Relaxed structures: CuAl2 with Zn on 3 of 8 Cu sites and Sb on 3 of 16 Al sites

The cell and atoms relaxed within their starting symmetry. The learned potential PET-MAD chose the sites of any additives.

The crystal (Al13Cu5Sb3Zn3), relaxed in r2SCAN:
24
Lattice="7.8418 -0.0748 -0.081 -3.1475 7.5056 0.162 -3.1166 -3.1139 6.7322" pbc="T T T"
Al 4.646 1.219 0.187
Al -0.108 6.496 0.37
Al 1.623 1.417 0.548
Cu -0.762 0.563 0.839
Zn 1.584 4.202 0.896
Al -0.703 3.087 1.288
Al 3.934 3.563 1.793
Al -2.473 6.096 1.902
Al 5.608 -1.132 2.277
Al 3.153 0.484 2.541
Cu -2.342 1.675 2.565
Cu 0.044 5.393 2.607
Al 0.268 1.045 3.139
Al 1.52 3.445 3.431
Al -1.679 3.929 3.656
Zn 1.658 -0.984 4.217
Zn 3.918 2.603 4.269
Al -3.9 5.347 4.605
Al 4.043 -1.877 4.907
Sb -2.224 0.443 4.88
Cu 0.06 -0.184 5.978
Cu -5.441 3.861 6.002
Sb 2.344 1.121 6.083
Sb -0.563 3.183 6.126
